Relaxed structures from a DFT study of Ru(C2H5)Cp(CO)2 adsorbed on Ru(0001) precovered with 5.0 C2H5 per nm²

They can include metastable forms and reference structures, such as a clean host or a free molecule. Learned potentials proposed many of the starting structures, and made any amorphous part.

A slab (C25H50O2Ru101), relaxed in rev-vdW-DF2 with the first 50 atoms held:
178
Lattice="13.5531 0 0 -6.7765 11.7373 0 0 0 30" pbc="T T F"
Ru 0 1.565 6
Ru 2.711 1.565 6
Ru 5.421 1.565 6
Ru 8.132 1.565 6
Ru 10.842 1.565 6
Ru -1.355 3.912 6
Ru 1.355 3.912 6
Ru 4.066 3.912 6
Ru 6.777 3.912 6
Ru 9.487 3.912 6
Ru -2.711 6.26 6
Ru 0 6.26 6
Ru 2.711 6.26 6
Ru 5.421 6.26 6
Ru 8.132 6.26 6
Ru -4.066 8.607 6
Ru -1.355 8.607 6
Ru 1.355 8.607 6
Ru 4.066 8.607 6
Ru 6.776 8.607 6
Ru -5.421 10.955 6
Ru -2.711 10.955 6
Ru 0 10.955 6
Ru 2.711 10.955 6
Ru 5.421 10.955 6
Ru 1.355 0.782 8.138
Ru 4.066 0.782 8.138
Ru 6.777 0.782 8.138
Ru 9.487 0.782 8.138
Ru 12.198 0.782 8.138
Ru 0 3.13 8.138
Ru 2.711 3.13 8.138
Ru 5.421 3.13 8.138
Ru 8.132 3.13 8.138
Ru 10.843 3.13 8.138
Ru -1.355 5.477 8.138
Ru 1.355 5.477 8.138
Ru 4.066 5.477 8.138
Ru 6.777 5.477 8.138
Ru 9.487 5.477 8.138
Ru -2.711 7.825 8.138
Ru 0 7.825 8.138
Ru 2.711 7.825 8.138
Ru 5.421 7.825 8.138
Ru 8.132 7.825 8.138
Ru -4.066 10.172 8.138
Ru -1.355 10.172 8.138
Ru 1.355 10.172 8.138
Ru 4.066 10.172 8.138
Ru 6.777 10.172 8.138
Ru 2.72 6.248 10.24
Ru -1.369 8.619 10.248
Ru 4.063 8.613 10.225
Ru 2.708 10.941 10.242
Ru 0.008 10.961 10.249
Ru 2.705 1.54 10.293
Ru 0.018 1.558 10.313
Ru 5.412 1.552 10.281
Ru 8.122 1.56 10.274
Ru 10.841 1.593 10.265
Ru -1.375 3.901 10.273
Ru 1.357 3.919 10.272
Ru 4.059 3.919 10.262
Ru 6.773 3.934 10.268
Ru 9.494 3.913 10.289
Ru 5.42 6.235 10.275
Ru -2.705 6.275 10.276
Ru 0.012 6.268 10.266
Ru 8.117 6.252 10.273
Ru -4.049 8.613 10.286
Ru 1.355 8.621 10.256
Ru 6.771 8.603 10.281
Ru 5.409 10.947 10.261
Ru -5.399 10.968 10.286
Ru -2.722 10.961 10.282
Ru 9.498 0.752 12.315
Ru 12.182 0.769 12.314
Ru -0.004 3.119 12.314
Ru 8.119 3.106 12.323
Ru 2.71 3.196 12.343
Ru 5.415 3.167 12.309
Ru -1.294 5.49 12.325
Ru 1.295 5.479 12.343
Ru 9.517 5.505 12.327
Ru 2.701 7.844 12.299
Ru 5.396 7.819 12.309
Ru 8.125 7.828 12.294
Ru -0.028 7.851 12.285
Ru 6.717 10.139 12.317
Ru -1.34 10.22 12.338
Ru 4.021 10.238 12.339
Ru 6.761 0.873 12.36
Ru 10.829 3.123 12.422
Ru 6.792 5.527 12.416
Ru 4.012 5.575 12.378
Ru -2.727 7.776 12.407
Ru 1.3 10.163 12.366
Ru 1.345 0.789 12.523
Ru 4.079 0.789 12.46
Ru -4.063 10.139 12.458
C -5.507 10.738 13.89
C 2.89 1.67 13.988
C 3.896 6.935 14.069
H 3.099 7.802 14.116
C 4.038 11.488 14.087
H 11.748 0.408 14.229
H 9.96 0.516 14.22
C 7.089 1.984 14.188
H 7.926 2.78 14.211
C 0.234 5.503 14.209
H -0.894 5.742 14.196
H 9.426 5.922 14.175
C -3.538 6.923 14.239
H 4.852 7.55 14.24
C 0.454 10.147 14.324
H -0.624 10.49 14.271
O 2.914 2.852 14.44
H 5.294 3.334 14.365
H -4.366 7.633 14.448
O 7.044 10.142 14.413
C 11.026 3.133 14.593
C 6.872 5.647 14.583
H 0.176 3.353 14.651
H -2.059 4.112 14.739
H 0.608 6.416 14.694
H 7.574 1.202 14.8
H 11.817 2.392 14.793
H 7.68 4.949 14.849
H 5.939 5.14 14.839
H -0.137 8.117 14.815
H 0.948 11.005 14.814
C 5.913 2.591 14.942
H 7.111 7.859 14.855
H -2.224 9.303 14.913
Ru -4.08 11.665 14.92
H 0.45 1.446 15
C 0.418 4.321 15.135
C 0.49 8.925 15.23
H 5.199 1.829 15.258
H 2.561 5.891 15.415
C 3.604 6.222 15.4
C 6.987 6.926 15.431
H 1.506 8.523 15.355
H 3.076 10.035 15.402
H 4.861 9.959 15.4
C 3.996 10.635 15.367
H 1.46 4.235 15.454
H 4.229 5.331 15.55
C -2.756 6.715 15.55
H 9.453 1.995 15.641
H 9.161 3.748 15.58
H -2.291 5.722 15.591
C -2.669 9.989 15.627
C 9.946 2.978 15.656
H -1.963 7.455 15.71
C 0.927 0.921 15.835
H 6.247 3.172 15.822
H -1.174 11.661 15.751
H -0.224 4.393 16.034
H 6.086 7.077 16.049
H 0.269 0.084 16.108
H 7.834 6.86 16.134
C -2.13 11.248 16.05
H -4.586 8.951 16.175
H 0.088 9.148 16.238
H 3.76 6.897 16.261
C -3.907 9.789 16.301
H 4.026 11.272 16.27
H -3.437 6.774 16.418
H 10.399 3.086 16.661
H 1.939 2.614 16.77
C 3.722 0.11 16.944
C 1.166 1.867 16.997
C -4.155 10.932 17.093
H 0.235 2.418 17.218
H 3.84 1.064 17.45
H -5.024 11.071 17.727
H 1.454 1.356 17.928

A slab (C25H50O2Ru101), relaxed in rev-vdW-DF2 with the first 50 atoms held:
178
Lattice="13.5531 0 0 -6.7765 11.7373 0 0 0 30" pbc="T T F"
Ru 0 1.565 6
Ru 2.711 1.565 6
Ru 5.421 1.565 6
Ru 8.132 1.565 6
Ru 10.842 1.565 6
Ru -1.355 3.912 6
Ru 1.355 3.912 6
Ru 4.066 3.912 6
Ru 6.777 3.912 6
Ru 9.487 3.912 6
Ru -2.711 6.26 6
Ru 0 6.26 6
Ru 2.711 6.26 6
Ru 5.421 6.26 6
Ru 8.132 6.26 6
Ru -4.066 8.607 6
Ru -1.355 8.607 6
Ru 1.355 8.607 6
Ru 4.066 8.607 6
Ru 6.776 8.607 6
Ru -5.421 10.955 6
Ru -2.711 10.955 6
Ru 0 10.955 6
Ru 2.711 10.955 6
Ru 5.421 10.955 6
Ru 1.355 0.782 8.138
Ru 4.066 0.782 8.138
Ru 6.777 0.782 8.138
Ru 9.487 0.782 8.138
Ru 12.198 0.782 8.138
Ru 0 3.13 8.138
Ru 2.711 3.13 8.138
Ru 5.421 3.13 8.138
Ru 8.132 3.13 8.138
Ru 10.843 3.13 8.138
Ru -1.355 5.477 8.138
Ru 1.355 5.477 8.138
Ru 4.066 5.477 8.138
Ru 6.777 5.477 8.138
Ru 9.487 5.477 8.138
Ru -2.711 7.825 8.138
Ru 0 7.825 8.138
Ru 2.711 7.825 8.138
Ru 5.421 7.825 8.138
Ru 8.132 7.825 8.138
Ru -4.066 10.172 8.138
Ru -1.355 10.172 8.138
Ru 1.355 10.172 8.138
Ru 4.066 10.172 8.138
Ru 6.777 10.172 8.138
Ru 2.711 6.262 10.245
Ru 1.343 8.596 10.249
Ru 0.021 1.547 10.308
Ru 2.712 1.543 10.283
Ru 5.434 1.563 10.291
Ru 8.136 1.578 10.274
Ru 10.862 1.56 10.294
Ru -1.345 3.922 10.265
Ru 1.359 3.925 10.285
Ru 4.061 3.924 10.265
Ru 6.802 3.903 10.266
Ru 9.48 3.897 10.283
Ru -2.684 6.26 10.257
Ru -0.012 6.281 10.26
Ru 5.407 6.268 10.276
Ru 8.12 6.266 10.269
Ru -4.077 8.605 10.268
Ru -1.352 8.617 10.271
Ru 4.069 8.593 10.25
Ru 6.776 8.601 10.257
Ru 0 10.935 10.274
Ru 2.71 10.937 10.261
Ru -5.407 10.962 10.263
Ru -2.719 10.974 10.265
Ru 5.43 10.971 10.269
Ru 6.785 0.746 12.319
Ru 9.503 0.739 12.299
Ru 0.009 3.131 12.317
Ru 5.432 3.147 12.309
Ru 2.703 3.184 12.334
Ru 10.881 3.153 12.325
Ru 1.333 5.516 12.333
Ru 6.75 5.473 12.32
Ru 9.471 5.487 12.294
Ru -2.707 7.829 12.325
Ru 2.743 7.829 12.305
Ru -1.378 10.177 12.336
Ru 1.35 10.209 12.35
Ru 4.08 10.159 12.304
Ru 6.775 10.162 12.32
Ru 4.104 0.785 12.397
Ru 12.153 0.763 12.418
Ru 8.153 3.124 12.43
Ru -1.357 5.405 12.367
Ru 4.121 5.426 12.36
Ru 0.052 7.799 12.399
Ru 5.436 7.825 12.421
Ru 8.215 7.768 12.352
Ru -4.014 10.138 12.411
Ru 1.361 0.782 12.532
C 2.72 1.69 13.913
C -5.314 10.731 13.908
C 4.172 8.646 14.043
C 5.191 4.723 14.095
C 9.331 7.103 14.088
H 5.474 3.599 14.178
H 6.227 5.213 14.224
H 9.494 5.965 14.18
H -3.146 7.508 14.215
H 6.202 7.634 14.217
C 1.427 11.338 14.163
H 7.351 0.34 14.277
H 9.112 0.276 14.251
H 11.041 3.569 14.26
C -1.73 4.407 14.256
H 1.115 6.038 14.329
C 0.694 7.103 14.337
H 4.086 9.758 14.261
O 2.684 2.842 14.44
H 3.21 8.213 14.397
O 7.223 10.155 14.399
H 0.171 3.238 14.497
H -1.078 10.121 14.46
C 11.662 0.986 14.556
C 8.157 2.906 14.612
H 10.786 1.645 14.656
H 1.565 7.695 14.655
H 12.529 1.615 14.773
H 8.889 2.116 14.837
H 7.166 2.459 14.802
H -2.279 5.163 14.841
C 5.329 8.069 14.838
Ru -3.795 11.67 14.816
C -0.531 3.906 15.059
H 5.757 1.033 15.176
C -1.743 10.634 15.173
H 0.565 0.998 15.285
H -1.276 6.704 15.251
H 0.092 4.735 15.41
C 4.45 4.951 15.437
H 3.727 5.777 15.387
C 8.64 7.449 15.418
H 5.843 8.838 15.422
H 7.682 4.869 15.482
H 7.685 6.917 15.503
C -0.327 7.201 15.477
H 5.008 7.244 15.476
H 8.426 8.523 15.489
H 2.311 9.851 15.508
C 1.443 10.522 15.466
C 5.126 0.26 15.602
C 8.372 4.027 15.621
H 9.396 4.429 15.591
H 0.554 9.894 15.569
H 5.592 10.915 15.569
H 3.825 11.139 15.634
C 4.79 11.657 15.637
H 3.877 4.052 15.686
H -0.557 8.255 15.677
H -0.844 3.321 15.942
H -2.97 8.924 15.935
C 1.271 0.626 16.028
C -2.701 9.971 15.998
H 5.161 5.147 16.259
H 9.255 7.144 16.285
H 0.072 6.776 16.417
H 1.488 11.184 16.351
H -5.923 11.435 16.438
H 11.653 0.398 16.633
C 4.193 0.454 16.644
H 8.212 3.65 16.65
H 1.961 2.576 16.738
C -3.244 10.928 16.886
C 1.465 1.669 17.113
H 4.033 1.383 17.179
H 0.472 1.978 17.49
H -3.997 10.736 17.645
H 2.024 1.297 17.985

A slab (C25H50O2Ru101), relaxed in rev-vdW-DF2 with the first 50 atoms held:
178
Lattice="13.5531 0 0 -6.7765 11.7373 0 0 0 30" pbc="T T F"
Ru 0 1.565 6
Ru 2.711 1.565 6
Ru 5.421 1.565 6
Ru 8.132 1.565 6
Ru 10.842 1.565 6
Ru -1.355 3.912 6
Ru 1.355 3.912 6
Ru 4.066 3.912 6
Ru 6.777 3.912 6
Ru 9.487 3.912 6
Ru -2.711 6.26 6
Ru 0 6.26 6
Ru 2.711 6.26 6
Ru 5.421 6.26 6
Ru 8.132 6.26 6
Ru -4.066 8.607 6
Ru -1.355 8.607 6
Ru 1.355 8.607 6
Ru 4.066 8.607 6
Ru 6.776 8.607 6
Ru -5.421 10.955 6
Ru -2.711 10.955 6
Ru 0 10.955 6
Ru 2.711 10.955 6
Ru 5.421 10.955 6
Ru 1.355 0.782 8.138
Ru 4.066 0.782 8.138
Ru 6.777 0.782 8.138
Ru 9.487 0.782 8.138
Ru 12.198 0.782 8.138
Ru 0 3.13 8.138
Ru 2.711 3.13 8.138
Ru 5.421 3.13 8.138
Ru 8.132 3.13 8.138
Ru 10.843 3.13 8.138
Ru -1.355 5.477 8.138
Ru 1.355 5.477 8.138
Ru 4.066 5.477 8.138
Ru 6.777 5.477 8.138
Ru 9.487 5.477 8.138
Ru -2.711 7.825 8.138
Ru 0 7.825 8.138
Ru 2.711 7.825 8.138
Ru 5.421 7.825 8.138
Ru 8.132 7.825 8.138
Ru -4.066 10.172 8.138
Ru -1.355 10.172 8.138
Ru 1.355 10.172 8.138
Ru 4.066 10.172 8.138
Ru 6.777 10.172 8.138
Ru 8.131 1.586 10.246
Ru -1.342 3.928 10.25
Ru 4.058 8.622 10.245
Ru 0.006 1.532 10.304
Ru 2.707 1.538 10.282
Ru 10.852 1.537 10.258
Ru 5.415 1.572 10.3
Ru 1.349 3.915 10.26
Ru 4.062 3.924 10.263
Ru 6.777 3.916 10.272
Ru 9.471 3.918 10.258
Ru 0.009 6.248 10.258
Ru 2.707 6.248 10.264
Ru 5.417 6.248 10.252
Ru -2.694 6.259 10.261
Ru 8.144 6.272 10.279
Ru -4.062 8.61 10.256
Ru -1.352 8.62 10.283
Ru 1.348 8.629 10.278
Ru 6.809 8.61 10.264
Ru 2.702 10.943 10.289
Ru -5.405 10.962 10.276
Ru -2.724 10.971 10.275
Ru 0.002 10.956 10.292
Ru 5.416 10.952 10.269
Ru 6.78 0.797 12.342
Ru 9.456 0.79 12.317
Ru -0.015 3.135 12.318
Ru 5.422 3.15 12.33
Ru 10.853 3.094 12.266
Ru 2.693 3.196 12.307
Ru 6.807 5.507 12.326
Ru 9.529 5.472 12.335
Ru -0.024 7.787 12.327
Ru 2.733 7.832 12.294
Ru 5.405 7.837 12.252
Ru -2.712 7.851 12.309
Ru -1.393 10.191 12.329
Ru 6.754 10.157 12.338
Ru 4.087 0.794 12.428
Ru 12.181 0.859 12.38
Ru 8.132 3.101 12.363
Ru -1.425 5.502 12.373
Ru 1.322 5.532 12.367
Ru 4.1 5.462 12.375
Ru 8.136 7.745 12.389
Ru -4.052 10.107 12.449
Ru 1.301 10.156 12.437
Ru 4.058 10.162 12.428
Ru 1.354 0.778 12.51
C 2.733 1.674 13.891
C -5.384 10.649 13.951
H 9.063 1.029 14.135
C 8.208 1.83 14.064
C 11.983 2.139 14.128
H 11.159 2.96 14.111
C 4.184 8.623 14.052
H 7.291 1.153 14.225
H 9.926 5.343 14.233
H 6.548 6.154 14.158
H -0.643 2.759 14.345
C -2.5 5.592 14.258
C 1.048 6.317 14.346
C 7.378 6.934 14.286
H 5.054 7.968 14.3
H 4.026 10.866 14.312
O 2.676 2.842 14.388
H 5.151 3.193 14.429
H 0.322 7.182 14.369
H 3.311 8.002 14.363
C 4.235 5.233 14.524
H 6.807 7.845 14.517
O 7.149 10.093 14.451
C 1.103 9.805 14.609
H 1.999 6.775 14.657
H -2.899 7.711 14.65
H -1.662 9.697 14.734
H -2.143 4.718 14.825
H 3.203 5.03 14.818
H 1.803 8.978 14.773
H 0.119 9.337 14.756
C 4.263 9.896 14.876
Ru -3.934 11.677 14.854
H 4.527 6.194 14.979
H 5.671 0.605 15.105
H 0.529 1.208 15.107
C 5.143 4.137 15.052
H 6.184 4.467 15.137
C -2.36 6.851 15.108
H -0.31 4.835 15.246
H -1.313 7.148 15.241
H 5.266 10.048 15.28
H 10.569 1.072 15.394
C 11.604 1.427 15.441
C 8.364 2.578 15.398
H 9.256 3.222 15.382
C 0.654 5.319 15.436
C -2.146 10.375 15.433
H 1.403 4.52 15.506
H 8.643 5.612 15.543
H 12.241 0.562 15.642
H 7.496 3.219 15.582
C 8.059 6.539 15.595
H 2.229 11.404 15.637
C 4.946 0.019 15.658
H 3.518 9.89 15.677
C 1.305 10.82 15.734
H 0.485 11.535 15.83
C 1.129 0.806 15.923
H 8.712 7.346 15.947
H 4.819 3.765 16.045
H -2.789 6.711 16.117
H 8.458 1.883 16.252
H 11.68 2.115 16.302
C -3.203 10.012 16.319
H -6.172 11.668 16.33
H 0.598 5.814 16.425
H 7.289 6.388 16.376
H -3.681 9.04 16.384
H 1.984 2.694 16.605
C 4.065 0.516 16.65
H 1.363 10.291 16.706
H 4.045 1.529 17.04
C 1.347 1.88 16.974
C -3.565 11.163 17.052
H 0.374 2.332 17.239
H -4.34 11.205 17.811
H 1.78 1.501 17.912

A slab (C25H50O2Ru101), relaxed in rev-vdW-DF2 with the first 50 atoms held:
178
Lattice="13.5531 0 0 -6.7765 11.7373 0 0 0 30" pbc="T T F"
Ru 0 1.565 6
Ru 2.711 1.565 6
Ru 5.421 1.565 6
Ru 8.132 1.565 6
Ru 10.842 1.565 6
Ru -1.355 3.912 6
Ru 1.355 3.912 6
Ru 4.066 3.912 6
Ru 6.777 3.912 6
Ru 9.487 3.912 6
Ru -2.711 6.26 6
Ru 0 6.26 6
Ru 2.711 6.26 6
Ru 5.421 6.26 6
Ru 8.132 6.26 6
Ru -4.066 8.607 6
Ru -1.355 8.607 6
Ru 1.355 8.607 6
Ru 4.066 8.607 6
Ru 6.776 8.607 6
Ru -5.421 10.955 6
Ru -2.711 10.955 6
Ru 0 10.955 6
Ru 2.711 10.955 6
Ru 5.421 10.955 6
Ru 1.355 0.782 8.138
Ru 4.066 0.782 8.138
Ru 6.777 0.782 8.138
Ru 9.487 0.782 8.138
Ru 12.198 0.782 8.138
Ru 0 3.13 8.138
Ru 2.711 3.13 8.138
Ru 5.421 3.13 8.138
Ru 8.132 3.13 8.138
Ru 10.843 3.13 8.138
Ru -1.355 5.477 8.138
Ru 1.355 5.477 8.138
Ru 4.066 5.477 8.138
Ru 6.777 5.477 8.138
Ru 9.487 5.477 8.138
Ru -2.711 7.825 8.138
Ru 0 7.825 8.138
Ru 2.711 7.825 8.138
Ru 5.421 7.825 8.138
Ru 8.132 7.825 8.138
Ru -4.066 10.172 8.138
Ru -1.355 10.172 8.138
Ru 1.355 10.172 8.138
Ru 4.066 10.172 8.138
Ru 6.777 10.172 8.138
Ru 0.005 1.565 10.245
Ru 8.143 1.561 10.226
Ru 4.061 8.62 10.249
Ru 2.691 1.57 10.279
Ru 5.442 1.565 10.28
Ru 10.828 1.566 10.281
Ru -1.371 3.917 10.264
Ru 1.354 3.914 10.283
Ru 4.067 3.929 10.251
Ru 6.784 3.892 10.274
Ru 9.483 3.9 10.258
Ru -2.705 6.254 10.291
Ru -0.015 6.252 10.275
Ru 2.71 6.267 10.279
Ru 5.421 6.26 10.269
Ru 8.141 6.272 10.26
Ru -4.063 8.599 10.284
Ru -1.359 8.613 10.289
Ru 1.353 8.607 10.295
Ru 6.795 8.597 10.281
Ru 5.419 10.949 10.274
Ru -5.421 10.973 10.268
Ru -2.703 10.952 10.276
Ru -0.003 10.973 10.265
Ru 2.723 10.962 10.273
Ru 4.068 0.799 12.285
Ru 9.479 0.793 12.328
Ru 12.174 0.764 12.34
Ru -0.001 3.119 12.331
Ru 5.409 3.135 12.344
Ru 2.72 3.151 12.34
Ru 9.508 5.44 12.345
Ru 1.363 5.479 12.325
Ru 6.809 5.459 12.313
Ru -2.729 7.844 12.322
Ru 5.408 7.829 12.328
Ru -4.081 10.196 12.341
Ru 1.37 10.19 12.322
Ru 6.769 10.165 12.303
Ru 1.397 0.73 12.386
Ru 6.787 0.744 12.389
Ru 10.926 3.079 12.392
Ru 8.148 3.157 12.379
Ru 4.074 5.409 12.366
Ru -1.319 5.538 12.411
Ru -0.009 7.789 12.36
Ru 2.723 7.829 12.353
Ru 8.137 7.833 12.402
Ru 4.081 10.135 12.396
Ru -1.327 10.208 12.369
C 12.126 2.381 14.068
C 4.117 4.114 14.108
C 8.078 4.481 14.081
C 4.125 8.751 14.076
H 12.32 1.238 14.206
H -0.341 2.795 14.19
H 4.975 3.341 14.238
H 7.238 5.283 14.172
H 4.974 7.956 14.184
H 3.187 8.082 14.247
C -0.398 11.428 14.245
H 3.193 3.446 14.274
H 9.019 5.123 14.262
C -0.694 6.485 14.274
H -0.328 7.591 14.256
H -4.298 10.505 14.255
H -1.197 10.585 14.286
C -4.826 11.533 14.265
H 1.414 10.111 14.383
H 1.282 5.518 14.563
C 7.954 8.035 14.556
H -5.791 11.275 14.742
H 3.76 0.95 14.766
H -1.637 6.618 14.833
H 7.51 9.029 14.757
H 5.881 0.464 14.853
H 7.192 7.304 14.88
H -3.524 8.535 15.044
C 0.845 10.902 14.954
C 0.334 5.727 15.117
C 2.79 0.656 15.212
H 1.557 11.715 15.162
H -3.935 6.839 15.331
C 11.442 2.761 15.392
H 6.902 3.174 15.367
C 7.885 3.664 15.373
H 11.156 3.823 15.408
H -0.055 4.753 15.447
C 4.214 4.975 15.383
H 5.152 5.55 15.386
H 3.385 5.695 15.433
C -4.332 7.865 15.39
C 4.265 9.551 15.387
H 5.231 10.078 15.402
H 2.265 1.592 15.461
H 10.531 2.159 15.52
H 8.642 2.876 15.462
H 3.475 10.307 15.484
H 0.601 10.396 15.908
H 0.639 6.301 16.015
H 3.017 0.128 16.159
H -1.454 2.563 16.259
H 7.944 4.308 16.27
H 4.191 4.35 16.294
H 4.221 8.887 16.271
H -1.893 9.563 16.288
H -4.512 8.084 16.461
O 5.267 1.953 17.054
C -1.742 9.489 17.362
H 0.31 8.614 17.524
C 5.529 0.986 17.645
C -0.586 8.989 18.013
H -3.681 10.279 18.201
C -2.687 9.876 18.377
O 8.86 0.263 18.538
Ru -0.823 11.194 18.605
C 0.962 11.703 18.583
C -0.801 9.061 19.433
C -2.105 9.595 19.643
H 3.991 1.898 19.779
H -0.11 8.734 20.205
C 5.688 0.661 20.386
H 6.4 1.498 20.381
H 3.517 0.384 20.564
C 4.271 1.187 20.57
H -2.563 9.788 20.61
H -0.799 11.734 21.214
H 4.173 1.717 21.534

A slab (C25H50O2Ru101), relaxed in rev-vdW-DF2 with the first 50 atoms held:
178
Lattice="13.5531 0 0 -6.7765 11.7373 0 0 0 30" pbc="T T F"
Ru 0 1.565 6
Ru 2.711 1.565 6
Ru 5.421 1.565 6
Ru 8.132 1.565 6
Ru 10.842 1.565 6
Ru -1.355 3.912 6
Ru 1.355 3.912 6
Ru 4.066 3.912 6
Ru 6.776 3.912 6
Ru 9.487 3.912 6
Ru -2.711 6.26 6
Ru 0 6.26 6
Ru 2.711 6.26 6
Ru 5.421 6.26 6
Ru 8.132 6.26 6
Ru -4.066 8.607 6
Ru -1.355 8.607 6
Ru 1.355 8.607 6
Ru 4.066 8.607 6
Ru 6.776 8.607 6
Ru -5.421 10.955 6
Ru -2.711 10.955 6
Ru 0 10.955 6
Ru 2.711 10.955 6
Ru 5.421 10.955 6
Ru 1.355 0.782 8.138
Ru 4.066 0.782 8.138
Ru 6.776 0.782 8.138
Ru 9.487 0.782 8.138
Ru 12.198 0.782 8.138
Ru 0 3.13 8.138
Ru 2.711 3.13 8.138
Ru 5.421 3.13 8.138
Ru 8.132 3.13 8.138
Ru 10.842 3.13 8.138
Ru -1.355 5.477 8.138
Ru 1.355 5.477 8.138
Ru 4.066 5.477 8.138
Ru 6.776 5.477 8.138
Ru 9.487 5.477 8.138
Ru -2.711 7.825 8.138
Ru 0 7.825 8.138
Ru 2.711 7.825 8.138
Ru 5.421 7.825 8.138
Ru 8.132 7.825 8.138
Ru -4.066 10.172 8.138
Ru -1.355 10.172 8.138
Ru 1.355 10.172 8.138
Ru 4.066 10.172 8.138
Ru 6.776 10.172 8.138
Ru 8.148 1.56 10.22
Ru 0.009 1.565 10.251
Ru 2.695 1.568 10.289
Ru 5.446 1.57 10.28
Ru 10.826 1.561 10.278
Ru -1.369 3.911 10.262
Ru 1.347 3.915 10.29
Ru 4.066 3.929 10.255
Ru 6.783 3.888 10.272
Ru 9.485 3.901 10.258
Ru -0.001 6.247 10.283
Ru -2.707 6.254 10.287
Ru 2.706 6.256 10.274
Ru 5.404 6.261 10.274
Ru 8.145 6.275 10.254
Ru -4.063 8.609 10.298
Ru -1.358 8.614 10.275
Ru 1.348 8.603 10.272
Ru 4.068 8.611 10.277
Ru 6.791 8.594 10.256
Ru -2.715 10.949 10.268
Ru 5.422 10.949 10.253
Ru -5.422 10.975 10.286
Ru 0.004 10.959 10.281
Ru 2.721 10.963 10.281
Ru 4.094 0.787 12.307
Ru 9.434 0.828 12.337
Ru 12.174 0.771 12.323
Ru -0.009 3.149 12.348
Ru 2.713 3.161 12.346
Ru 5.407 3.152 12.348
Ru 9.477 5.447 12.341
Ru 1.354 5.472 12.334
Ru 6.798 5.459 12.307
Ru -0.006 7.789 12.348
Ru 2.727 7.804 12.34
Ru 5.436 7.798 12.344
Ru 6.752 10.134 12.315
Ru -1.348 10.209 12.346
Ru 1.395 10.178 12.345
Ru 1.383 0.746 12.393
Ru 6.754 0.75 12.369
Ru 10.91 3.064 12.394
Ru 8.154 3.171 12.394
Ru 4.049 5.43 12.392
Ru -1.346 5.552 12.385
Ru -2.714 7.812 12.355
Ru 8.09 7.854 12.38
Ru -4.096 10.187 12.351
Ru 3.993 10.154 12.368
C 5.615 0.036 14.086
H 12.379 1.18 14.146
C 12.073 2.313 14.073
C 4.077 4.07 14.089
C 8.1 4.565 14.06
H 7.24 5.36 14.14
C -1.333 6.924 14.09
C 6.897 8.473 14.097
C 2.835 9.498 14.1
H -0.451 2.821 14.247
H 4.977 3.344 14.233
H 3.181 3.351 14.238
H 9.036 5.252 14.206
H -0.432 7.646 14.241
H 5.845 7.997 14.243
H 6.649 9.588 14.224
H 1.737 9.858 14.232
H -1.38 10.639 14.239
H 4.586 0.496 14.267
H -2.226 7.645 14.259
H 2.715 8.365 14.274
C 1.707 0.017 14.402
H -4.387 10.844 14.425
H -6.052 11.348 14.7
C 6.459 0.434 15.311
H 3.178 1.378 15.344
H 6.664 1.51 15.301
H -0.486 5.327 15.328
H 0.655 11.656 15.302
H 10.444 1.819 15.413
C 11.319 2.485 15.402
C 7.958 3.858 15.421
C 4.08 4.911 15.381
H -2.258 5.48 15.421
H 3.18 5.542 15.422
H 4.956 5.576 15.41
C -1.319 6.045 15.354
C 7.644 8.109 15.393
H -4.92 8.588 15.412
H 4.572 9.649 15.426
C 3.54 10.023 15.365
H 3.584 11.121 15.352
C 2.159 0.992 15.492
H 1.491 1.868 15.527
H 8.621 2.989 15.502
H 6.923 3.507 15.544
H 10.96 3.512 15.537
H 7.804 7.024 15.469
H -2.877 10.195 16.017
H 5.943 0.19 16.255
H 11.959 2.228 16.266
H 4.098 4.268 16.28
H 8.178 4.543 16.26
H -1.228 6.656 16.268
H 7.082 8.432 16.29
H 3.01 9.708 16.284
H 2.129 0.516 16.491
H -0.384 9.284 16.503
C -2.556 9.647 16.901
C -1.247 9.166 17.156
C -3.392 9.28 18.013
H -4.456 9.484 18.106
O 3.954 1.768 18.433
C -1.261 8.495 18.43
C 4.347 0.684 18.576
Ru -1.764 10.7 18.783
H -0.416 8 18.901
C -2.588 8.557 18.938
C -0.078 11.409 19.102
O 7.766 0.096 19.264
H -2.92 8.153 19.891
H 2.628 0.115 20.782
H -4.215 10.084 20.853
C -2.181 10.908 20.897
C -3.668 10.965 21.22
H 5.1 0.063 21.29
H -1.705 10.034 21.368
H -3.829 11.014 22.312
